Relaxed structures: Fm-3m Al(110) on P63/mcm Hf5Ge3(10-10)

4 cells of Al(110) on 1 of Hf5Ge3(10-10), with [1-10] along [0001]; the film is strained by −0.3% and −2.2% in the plane and +1.3% along its normal. The learned potential PET-MAD placed the film on the substrate, for up to three pairs of terminations. DFT then relaxed up to 6 Å on each side of the interface, with the rest of the substrate held and the rest of the film rigid, and the same atoms of each slab alone.

The interface (36 Al, 12 Ge and 20 Hf atoms), relaxed in r2SCAN+rVV10:
68
Lattice="5.5015 0 0 0 7.9289 0 0 0 38.4" pbc="T T F"
Ge 1.373 6.998 6.548
Ge 4.13 0.931 6.552
Hf 1.376 1.844 6.646
Hf 4.123 6.084 6.643
Hf 4.126 2.986 8.245
Hf 1.376 4.941 8.244
Hf 2.75 0.001 8.86
Hf 5.5 0 8.861
Ge 1.378 2.422 9.255
Ge 4.129 5.506 9.253
Ge 4.126 1.546 10.768
Ge 1.376 6.382 10.765
Hf 2.75 3.966 11.159
Hf 5.5 3.964 11.16
Hf 1.375 1.001 11.717
Hf 4.126 6.928 11.717
Hf 4.126 2.001 13.451
Ge 1.375 3.087 13.451
Ge 4.126 4.842 13.451
Hf 1.375 5.928 13.451
Hf 1.375 0.972 15.133
Hf 4.125 6.96 15.13
Hf 2.75 3.966 15.738
Hf 5.501 3.966 15.738
Ge 4.125 1.534 16.142
Ge 1.374 6.399 16.142
Ge 1.375 2.385 17.545
Ge 4.126 5.55 17.541
Hf 2.748 0.002 18.138
Hf 5.5 0.003 18.138
Hf 4.125 3.03 18.579
Hf 1.374 4.908 18.58
Al 1.373 1.806 20.066
Al 4.123 6.124 20.061
Al 4.124 1.067 20.444
Al 1.372 6.872 20.445
Al 2.749 3.965 21.122
Al 5.499 3.967 21.122
Al 2.748 0.015 22.365
Al 5.499 0.017 22.366
Al 1.37 2.344 23.046
Al 4.121 5.615 23.021
Al 4.12 2.327 23.133
Al 1.37 5.629 23.105
Al 2.728 0.037 24.927
Al 5.479 0.036 24.928
Al 2.74 3.998 24.852
Al 5.49 3.999 24.852
Al 1.36 2.017 26.3
Al 4.111 2.017 26.3
Al 1.36 5.982 26.3
Al 4.111 5.982 26.3
Al 2.736 0.034 27.753
Al 5.487 0.034 27.753
Al 2.736 3.998 27.753
Al 5.487 3.998 27.753
Al 1.361 2.017 29.14
Al 4.112 2.017 29.14
Al 1.361 5.982 29.14
Al 4.112 5.982 29.14
Al 2.736 0.035 30.616
Al 5.486 0.035 30.616
Al 2.736 3.999 30.616
Al 5.486 3.999 30.616
Al 1.36 2.019 31.964
Al 4.111 2.019 31.964
Al 1.36 5.983 31.964
Al 4.111 5.983 31.964

The strained slab of Fm-3m Al(110) alone (36 Al atoms), relaxed in r2SCAN+rVV10:
36
Lattice="5.5015 0 0 0 7.9289 0 0 0 25.6" pbc="T T F"
Al 1.35 2.032 7.166
Al 4.101 2.032 7.166
Al 1.35 5.997 7.166
Al 4.101 5.997 7.166
Al 2.726 0.05 8.474
Al 5.476 0.05 8.474
Al 2.726 4.015 8.474
Al 5.477 4.014 8.474
Al 1.35 2.032 9.933
Al 4.101 2.032 9.933
Al 1.35 5.997 9.933
Al 4.101 5.997 9.933
Al 2.725 0.05 11.331
Al 5.476 0.05 11.331
Al 2.725 4.015 11.331
Al 5.476 4.015 11.331
Al 1.349 2.033 12.794
Al 4.1 2.033 12.794
Al 1.349 5.997 12.794
Al 4.1 5.997 12.794
Al 2.725 0.049 14.246
Al 5.476 0.049 14.246
Al 2.725 4.014 14.246
Al 5.476 4.014 14.246
Al 1.35 2.033 15.634
Al 4.101 2.033 15.634
Al 1.35 5.997 15.634
Al 4.101 5.997 15.634
Al 2.725 0.05 17.11
Al 5.476 0.05 17.11
Al 2.725 4.015 17.11
Al 5.476 4.015 17.11
Al 1.349 2.034 18.457
Al 4.1 2.034 18.457
Al 1.349 5.999 18.457
Al 4.1 5.999 18.457

The interface (36 Al, 12 Ge and 20 Hf atoms), relaxed in r2SCAN+rVV10:
68
Lattice="5.5015 0 0 0 7.9289 0 0 0 38.4" pbc="T T F"
Hf 4.129 2.806 6.806
Hf 1.371 5.124 6.81
Hf 5.5 0 7.243
Hf 2.748 7.926 7.24
Ge 1.379 2.437 7.344
Ge 4.125 5.49 7.335
Ge 4.121 1.51 9.195
Ge 1.37 6.416 9.194
Hf 2.748 3.966 9.441
Hf 5.499 3.962 9.442
Hf 4.12 6.893 10.047
Hf 1.372 1.032 10.053
Hf 4.126 2.001 11.802
Ge 1.375 3.087 11.802
Ge 4.126 4.842 11.802
Hf 1.375 5.928 11.802
Hf 1.375 1.001 13.535
Hf 4.126 6.928 13.535
Hf 0 3.965 14.099
Hf 2.751 3.964 14.099
Ge 4.126 1.563 14.493
Ge 1.376 6.366 14.493
Ge 1.375 2.401 15.972
Ge 4.126 5.528 15.972
Hf 0 0 16.361
Hf 2.751 0 16.361
Hf 4.126 3.07 17.022
Hf 1.375 4.859 17.022
Ge 4.127 1.013 18.582
Hf 1.376 1.782 18.639
Hf 4.127 6.147 18.639
Ge 1.376 6.915 18.582
Al 0 3.963 19.756
Al 2.75 3.965 19.756
Al 0.001 -0.001 20.55
Al 2.751 -0.001 20.55
Al 1.376 2.178 21.541
Al 4.126 5.75 21.541
Al 4.126 2.146 21.641
Al 1.376 5.782 21.641
Al 0 3.964 23.147
Al 2.751 3.964 23.147
Al 0.001 -0.001 23.156
Al 2.751 7.928 23.156
Al 1.376 1.968 24.534
Al 4.127 1.97 24.549
Al 1.376 5.958 24.549
Al 4.127 5.959 24.534
Al 0.001 3.964 26.017
Al 2.751 3.964 26.017
Al 0.001 7.928 26.017
Al 2.751 7.928 26.017
Al 1.377 1.98 27.47
Al 4.127 1.98 27.47
Al 1.377 5.945 27.47
Al 4.127 5.945 27.47
Al 0.002 -0.001 28.858
Al 2.752 -0.001 28.858
Al 0.002 3.964 28.858
Al 2.752 3.964 28.858
Al 1.376 1.981 30.333
Al 4.127 1.981 30.333
Al 1.376 5.946 30.333
Al 4.127 5.946 30.333
Al 0.001 0.001 31.681
Al 2.752 0.001 31.681
Al 0.001 3.965 31.681
Al 2.752 3.965 31.681

The interface (36 Al, 12 Ge and 20 Hf atoms), relaxed in r2SCAN+rVV10:
68
Lattice="5.5015 0 0 0 7.9289 0 0 0 40.32" pbc="T T F"
Ge 1.372 2.413 7.423
Ge 4.123 5.519 7.425
Hf 2.749 0.007 7.846
Hf 5.498 0 7.845
Hf 4.123 2.96 8.349
Hf 1.369 4.976 8.337
Ge 4.126 0.911 10.132
Ge 1.376 7.018 10.129
Hf 1.376 1.995 10.154
Hf 4.124 5.937 10.155
Hf 4.126 2.974 11.876
Hf 1.375 4.958 11.877
Hf 0 0 12.437
Hf 2.751 0 12.437
Ge 1.375 2.421 12.822
Ge 4.126 5.508 12.822
Ge 4.126 1.543 14.342
Ge 1.375 6.386 14.342
Hf 0 3.965 14.726
Hf 2.751 3.965 14.726
Hf 1.376 1.001 15.328
Hf 4.127 6.927 15.324
Hf 4.131 2.042 16.962
Hf 1.379 5.89 16.96
Ge 1.38 3.137 17.071
Ge 4.13 4.796 17.07
Hf 1.389 1.047 18.693
Hf 4.139 6.897 18.679
Ge 4.141 1.457 19.493
Ge 1.39 6.481 19.487
Hf 0.011 3.974 19.588
Hf 2.761 3.967 19.592
Al 1.389 2.053 21.514
Al 4.14 5.906 21.507
Al 4.14 2.099 21.801
Al 1.39 5.864 21.801
Al 0.017 0.016 22.974
Al 2.769 0.015 22.974
Al 0.016 3.981 23.013
Al 2.766 3.982 23.013
Al 1.394 2.001 24.435
Al 4.145 5.96 24.435
Al 4.144 2.013 24.518
Al 1.394 5.949 24.518
Al 0.019 0.017 25.853
Al 2.77 0.017 25.854
Al 0.019 3.981 25.899
Al 2.769 3.981 25.899
Al 1.395 1.999 27.344
Al 4.145 1.999 27.344
Al 1.395 5.963 27.344
Al 4.145 5.963 27.344
Al 0.02 0.015 28.797
Al 2.771 0.015 28.797
Al 0.02 3.98 28.797
Al 2.771 3.98 28.797
Al 1.396 1.999 30.184
Al 4.146 1.999 30.184
Al 1.396 5.963 30.184
Al 4.146 5.963 30.184
Al 0.02 0.016 31.66
Al 2.77 0.016 31.66
Al 0.02 3.981 31.66
Al 2.77 3.981 31.66
Al 1.395 2 33.007
Al 4.146 2 33.007
Al 1.395 5.965 33.007
Al 4.146 5.965 33.007

The slab of P63/mcm Hf5Ge3(10-10) alone (12 Ge and 20 Hf atoms), relaxed in r2SCAN+rVV10:
32
Lattice="5.5015 0 0 0 7.9289 0 0 0 25.6" pbc="T T F"
Ge 1.372 2.413 6.631
Ge 4.123 5.519 6.633
Hf 2.749 0.007 7.053
Hf 5.498 0 7.052
Hf 1.369 4.976 7.545
Hf 4.123 2.96 7.557
Ge 4.126 0.911 9.34
Ge 1.376 7.018 9.337
Hf 1.376 1.995 9.362
Hf 4.124 5.937 9.363
Hf 4.126 2.974 11.084
Hf 1.375 4.958 11.084
Hf 0 0 11.645
Hf 2.751 0 11.645
Ge 1.375 2.421 12.029
Ge 4.126 5.508 12.029
Ge 4.126 1.543 13.55
Ge 1.375 6.386 13.55
Hf 0 3.965 13.934
Hf 2.751 3.965 13.934
Hf 1.376 0.995 14.484
Hf 4.127 6.935 14.485
Hf 4.128 2.002 16.211
Ge 1.377 3.056 16.237
Ge 4.126 4.872 16.237
Hf 1.375 5.924 16.21
Hf 1.376 0.97 17.987
Hf 4.128 6.96 17.985
Hf 0.001 3.964 18.507
Hf 2.751 3.963 18.509
Ge 4.127 1.572 18.937
Ge 1.377 6.357 18.935
